Relaxed structures from a DFT study of Hacac adsorbed on Ni/Si-terminated NiSi(111)

They can include metastable forms and reference structures, such as a clean host or a free molecule. Learned potentials proposed many of the starting structures, and made any amorphous part.

A slab (C5H8Ni42O2Si48), relaxed in rev-vdW-DF2 with the first 51 atoms held:
105
Lattice="12.2077 0 0 -3.6401 9.4845 0 0 0 25" pbc="T T F"
Si 10.925 0.632 6
Si 5.643 3.794 6
Si 0.36 6.955 6
Ni 10.224 2.833 6.214
Ni 4.942 5.995 6.214
Ni -0.341 9.156 6.214
Si 5.426 0.475 6.349
Si 0.144 3.637 6.349
Si 7.069 6.798 6.349
Si 1.746 1.488 6.425
Si 8.671 4.65 6.425
Si 3.389 7.811 6.425
Ni 3.874 2.291 6.56
Ni -1.409 5.453 6.56
Ni 5.516 8.614 6.56
Si 8.455 1.331 6.774
Si 3.172 4.492 6.774
Si -2.11 7.654 6.774
Ni 6.365 2.25 7.511
Ni 1.083 5.412 7.511
Ni 8.008 8.573 7.511
Ni -0.119 1.743 7.78
Ni 6.806 4.905 7.78
Ni 1.523 8.066 7.78
Si 9.998 2.662 8.517
Si 4.716 5.824 8.517
Si -0.567 8.985 8.517
Ni 2.372 1.702 8.731
Ni 9.297 4.863 8.731
Ni 4.015 8.025 8.731
Si 6.102 0.357 8.942
Si 4.499 2.505 8.866
Si 0.82 3.518 8.942
Si -0.783 5.667 8.866
Si 7.745 6.68 8.942
Si 6.142 8.828 8.866
Ni 8.229 1.16 9.077
Ni 2.947 4.321 9.077
Ni -2.336 7.483 9.077
Si 0.603 0.2 9.291
Si 7.528 3.361 9.291
Si 2.246 6.522 9.291
Ni 10.721 1.119 10.028
Ni 5.438 4.28 10.028
Ni 0.156 7.441 10.028
Ni 4.236 0.612 10.296
Ni -1.046 3.773 10.296
Ni 5.879 6.934 10.296
Si 2.147 1.531 11.033
Si 9.072 4.692 11.033
Si 3.789 7.854 11.033
Ni 6.719 0.578 11.241
Ni 1.447 3.703 11.228
Ni 8.342 6.898 11.327
Si 8.86 1.323 11.414
Si 3.581 4.476 11.426
Si -0.087 5.53 11.431
Si -1.731 7.657 11.416
Si 5.159 2.367 11.499
Si 6.845 8.708 11.525
Ni 0.419 0.031 11.625
Ni 7.297 3.157 11.59
Ni 2.046 6.32 11.57
Si 1.386 8.545 11.726
Si -0.359 2.235 11.765
Si 6.601 5.367 11.782
Ni 9.726 3.119 12.537
Ni 4.507 6.272 12.515
Ni -0.762 9.408 12.527
Ni -1.962 5.729 12.784
Ni 3.248 2.546 12.896
Ni 4.94 8.922 12.867
Si 1.225 3.423 13.597
Si 6.536 0.256 13.659
Ni 0.493 5.622 13.669
Ni 5.683 2.461 13.75
Si 8.344 6.42 13.825
Ni 7.47 8.898 13.753
Si 1.194 0.742 13.899
Ni -0.633 1.986 13.943
Si -0.92 7.435 13.922
Ni 1.245 8.091 13.872
Si 7.827 3.139 13.955
Si 4.256 4.369 14.04
Ni 6.47 5.016 14.003
Si 2.625 6.255 13.953
Si 9.477 1.209 14.057
Si 5.888 7.224 14.103
Si -1.15 4.148 14.244
Si 4.122 0.82 14.274
O 8.721 7.719 14.953
C -2.068 7.954 15.399
C -1.903 9.469 15.62
C 3.141 0.55 15.98
H 2.373 2.587 16.212
H 1.01 0.309 16.39
H -2.161 6.04 16.405
C -1.92 7.089 16.642
C 2.984 1.854 16.762
O 0.219 9.071 16.786
H 3.964 2.318 16.957
H -0.899 7.142 17.035
H 1.102 9.439 16.978
H -2.623 7.436 17.417
H 2.493 1.644 17.727

A slab (C5H8Ni42O2Si48), relaxed in rev-vdW-DF2 with the first 51 atoms held:
105
Lattice="12.2077 0 0 -3.6401 9.4845 0 0 0 25" pbc="T T F"
Si 10.925 0.632 6
Si 5.643 3.794 6
Si 0.36 6.955 6
Ni 10.224 2.833 6.214
Ni 4.942 5.995 6.214
Ni -0.341 9.156 6.214
Si 5.426 0.475 6.349
Si 0.144 3.637 6.349
Si 7.069 6.798 6.349
Si 1.746 1.488 6.425
Si 8.671 4.65 6.425
Si 3.389 7.811 6.425
Ni 3.874 2.291 6.56
Ni -1.409 5.453 6.56
Ni 5.516 8.614 6.56
Si 8.455 1.331 6.774
Si 3.172 4.492 6.774
Si -2.11 7.654 6.774
Ni 6.365 2.25 7.511
Ni 1.083 5.412 7.511
Ni 8.008 8.573 7.511
Ni -0.119 1.743 7.78
Ni 6.806 4.905 7.78
Ni 1.523 8.066 7.78
Si 9.998 2.662 8.517
Si 4.716 5.824 8.517
Si -0.567 8.985 8.517
Ni 2.372 1.702 8.731
Ni 9.297 4.863 8.731
Ni 4.015 8.025 8.731
Si 6.102 0.357 8.942
Si 4.499 2.505 8.866
Si 0.82 3.518 8.942
Si -0.783 5.667 8.866
Si 7.745 6.68 8.942
Si 6.142 8.828 8.866
Ni 8.229 1.16 9.077
Ni 2.947 4.321 9.077
Ni -2.336 7.483 9.077
Si 0.603 0.2 9.291
Si 7.528 3.361 9.291
Si 2.246 6.522 9.291
Ni 10.721 1.119 10.028
Ni 5.438 4.28 10.028
Ni 0.156 7.441 10.028
Ni 4.236 0.612 10.296
Ni -1.046 3.773 10.296
Ni 5.879 6.934 10.296
Si 2.147 1.531 11.033
Si 9.072 4.692 11.033
Si 3.789 7.854 11.033
Ni 1.438 3.741 11.24
Ni 8.369 6.865 11.232
Ni 6.699 0.575 11.329
Si 8.835 1.333 11.418
Si 3.579 4.485 11.415
Si -1.703 7.635 11.428
Si 6.838 8.691 11.435
Si 5.202 2.385 11.522
Si -0.121 5.53 11.494
Ni 0.403 -0.001 11.575
Ni 7.343 3.191 11.623
Ni 2.016 6.318 11.589
Si -0.254 2.224 11.721
Si 6.567 5.396 11.765
Si 1.316 8.527 11.783
Ni 9.805 3.085 12.525
Ni 4.441 6.281 12.537
Ni -0.776 9.43 12.516
Ni 4.963 8.89 12.788
Ni 3.298 2.595 12.865
Ni -2.03 5.7 12.884
Si 8.164 6.574 13.619
Ni 5.828 2.569 13.749
Si 1.257 3.41 13.659
Ni 0.401 5.614 13.744
Ni 7.42 8.777 13.675
Si 6.699 0.097 13.825
Si 9.65 1.116 13.919
Ni -0.396 1.76 13.867
Si 8.107 3.903 13.884
Ni 6.286 5.147 13.941
Si 2.541 6.298 13.953
Ni 1.181 8.171 14.003
Si -2.655 9.409 13.954
Si 4.246 0.896 14.102
Si 4.192 4.367 14.058
Si -1.034 7.51 14.052
Si 5.777 7.307 14.243
Si -1.147 3.964 14.279
O 7.08 1.389 14.965
C 8.501 1.635 15.396
C 8.651 3.152 15.6
C 10.024 3.813 15.956
O 9.737 5.186 16.318
H 7.923 3.476 16.373
H 4.765 9.212 16.416
C 8.657 0.776 16.644
H 11.227 2.178 16.776
H 9.683 0.795 17.03
C 10.836 3.163 17.071
H 9.237 5.178 17.158
H -0.512 3.808 17.308
H 7.969 1.131 17.43
H 10.228 3.042 17.986

A slab (C5H8Ni42O2Si48), relaxed in rev-vdW-DF2 with the first 51 atoms held:
105
Lattice="12.2077 0 0 -3.6401 9.4845 0 0 0 25" pbc="T T F"
Si 10.925 0.632 6
Si 5.643 3.794 6
Si 0.36 6.955 6
Ni 10.224 2.833 6.214
Ni 4.942 5.995 6.214
Ni -0.341 9.156 6.214
Si 5.426 0.475 6.349
Si 0.144 3.637 6.349
Si 7.069 6.798 6.349
Si 1.746 1.488 6.425
Si 8.671 4.65 6.425
Si 3.389 7.811 6.425
Ni 3.874 2.291 6.56
Ni -1.409 5.453 6.56
Ni 5.516 8.614 6.56
Si 8.455 1.331 6.774
Si 3.172 4.492 6.774
Si -2.11 7.654 6.774
Ni 6.365 2.25 7.511
Ni 1.083 5.412 7.511
Ni 8.008 8.573 7.511
Ni -0.119 1.743 7.78
Ni 6.806 4.905 7.78
Ni 1.523 8.066 7.78
Si 9.998 2.662 8.517
Si 4.716 5.824 8.517
Si -0.567 8.985 8.517
Ni 2.372 1.702 8.731
Ni 9.297 4.863 8.731
Ni 4.015 8.025 8.731
Si 6.102 0.357 8.942
Si 4.499 2.505 8.866
Si 0.82 3.518 8.942
Si -0.783 5.667 8.866
Si 7.745 6.68 8.942
Si 6.142 8.828 8.866
Ni 8.229 1.16 9.077
Ni 2.947 4.321 9.077
Ni -2.336 7.483 9.077
Si 0.603 0.2 9.291
Si 7.528 3.361 9.291
Si 2.246 6.522 9.291
Ni 10.721 1.119 10.028
Ni 5.438 4.28 10.028
Ni 0.156 7.441 10.028
Ni 4.236 0.612 10.296
Ni -1.046 3.773 10.296
Ni 5.879 6.934 10.296
Si 2.147 1.531 11.033
Si 9.072 4.692 11.033
Si 3.789 7.854 11.033
Ni 6.723 0.564 11.22
Ni 1.434 3.739 11.25
Ni 8.366 6.872 11.229
Si 8.856 1.351 11.417
Si 3.58 4.503 11.416
Si -1.703 7.668 11.414
Si 5.18 2.363 11.502
Ni 7.314 3.162 11.547
Si -0.11 5.548 11.469
Si 6.809 8.691 11.465
Ni 0.394 0.002 11.57
Ni 2.026 6.335 11.588
Si -0.289 2.223 11.732
Si 6.585 5.382 11.784
Si 1.343 8.557 11.793
Ni 4.469 6.305 12.546
Ni -0.772 9.455 12.54
Ni 9.711 3.103 12.687
Ni -2.002 5.768 12.842
Ni 3.3 2.609 12.863
Ni 4.938 8.957 12.856
Si 8.163 6.573 13.606
Si 6.604 0.339 13.677
Ni 5.757 2.565 13.737
Si 1.267 3.428 13.66
Ni 0.437 5.657 13.701
Ni 7.404 8.809 13.67
Ni -0.412 1.794 13.871
Si 7.83 3.463 13.924
Si -2.673 9.445 13.947
Si 4.171 4.408 14.04
Ni 6.327 5.112 13.979
Si 2.57 6.37 13.957
Si -1.031 7.536 14.01
Ni 1.167 8.19 13.981
Si 9.591 1.148 14.068
Si 4.239 0.912 14.232
Si -1.102 4.055 14.227
Si 5.803 7.298 14.257
O 10.587 4.007 15.86
C 8.983 1.409 15.953
H 4.43 9.147 16.088
O 7.814 0.6 16.213
C 8.53 2.824 16.198
C 9.306 3.959 16.288
H 9.086 6.091 16.28
H 7.533 2.898 16.642
H 6.765 9.438 16.723
H 11 1.627 16.767
C 10.109 0.998 16.91
C 8.816 5.225 16.906
H 7.729 5.209 17.062
H 9.316 5.362 17.88
H 9.76 1.094 17.95

A slab (C5H8Ni42O2Si48), relaxed in rev-vdW-DF2 with the first 51 atoms held:
105
Lattice="12.2077 0 0 -3.6401 9.4845 0 0 0 25" pbc="T T F"
Si 10.925 0.632 6
Si 5.643 3.794 6
Si 0.36 6.955 6
Ni 10.224 2.833 6.214
Ni 4.942 5.995 6.214
Ni -0.341 9.156 6.214
Si 5.426 0.475 6.349
Si 0.144 3.637 6.349
Si 7.069 6.798 6.349
Si 1.746 1.488 6.425
Si 8.671 4.65 6.425
Si 3.389 7.811 6.425
Ni 3.874 2.291 6.56
Ni -1.409 5.453 6.56
Ni 5.516 8.614 6.56
Si 8.455 1.331 6.774
Si 3.172 4.492 6.774
Si -2.11 7.654 6.774
Ni 6.365 2.25 7.511
Ni 1.083 5.412 7.511
Ni 8.008 8.573 7.511
Ni -0.119 1.743 7.78
Ni 6.806 4.905 7.78
Ni 1.523 8.066 7.78
Si 9.998 2.662 8.517
Si 4.716 5.824 8.517
Si -0.567 8.985 8.517
Ni 2.372 1.702 8.731
Ni 9.297 4.863 8.731
Ni 4.015 8.025 8.731
Si 6.102 0.357 8.942
Si 4.499 2.505 8.866
Si 0.82 3.518 8.942
Si -0.783 5.667 8.866
Si 7.745 6.68 8.942
Si 6.142 8.828 8.866
Ni 8.229 1.16 9.077
Ni 2.947 4.321 9.077
Ni -2.336 7.483 9.077
Si 0.603 0.2 9.291
Si 7.528 3.361 9.291
Si 2.246 6.522 9.291
Ni 10.721 1.119 10.028
Ni 5.438 4.28 10.028
Ni 0.156 7.441 10.028
Ni 4.236 0.612 10.296
Ni -1.046 3.773 10.296
Ni 5.879 6.934 10.296
Si 2.147 1.531 11.033
Si 9.072 4.692 11.033
Si 3.789 7.854 11.033
Ni 6.718 0.578 11.24
Ni 1.442 3.711 11.233
Ni 8.376 6.888 11.216
Si 8.864 1.354 11.41
Si 3.573 4.499 11.414
Si -1.713 7.697 11.399
Si 5.174 2.387 11.462
Si -0.118 5.528 11.496
Si 6.821 8.69 11.469
Ni 0.389 0.021 11.584
Ni 7.314 3.179 11.579
Ni 2.032 6.326 11.581
Si 1.348 8.545 11.724
Si -0.334 2.236 11.782
Si 6.627 5.399 11.792
Ni 9.754 3.15 12.546
Ni 4.506 6.289 12.526
Ni -0.883 9.435 12.734
Ni 4.927 8.94 12.827
Ni 3.284 2.6 12.862
Ni -1.984 5.805 12.906
Si 6.569 0.288 13.639
Si 1.247 3.385 13.644
Si 8.208 6.697 13.604
Ni 5.746 2.53 13.671
Ni 0.48 5.646 13.723
Ni 7.328 8.898 13.684
Si 7.868 3.243 13.949
Ni 1.265 8.115 13.866
Si 9.441 1.249 14.039
Ni -0.596 1.914 13.956
Si 4.259 4.381 14
Ni 6.447 5.047 13.981
Si 2.619 6.272 13.957
Si -0.924 7.483 14.011
Si 0.852 0.183 14.092
Si 4.242 0.913 14.213
Si 5.842 7.245 14.229
Si -1.102 4.099 14.257
O 4.023 0.772 15.906
O -1.248 8.089 15.862
C -2.327 9.156 15.975
H -0.389 8.55 16.069
H 8.46 7.537 16.271
C 3.037 1.407 16.648
C 1.803 0.878 16.696
H 3.901 3.361 16.691
C 8.747 8.491 16.732
H 7.863 9.147 16.729
H 1.051 1.387 17.303
C 3.511 2.604 17.395
H -3.155 8.304 17.775
H 2.702 3.051 17.986
H 4.345 2.333 18.062
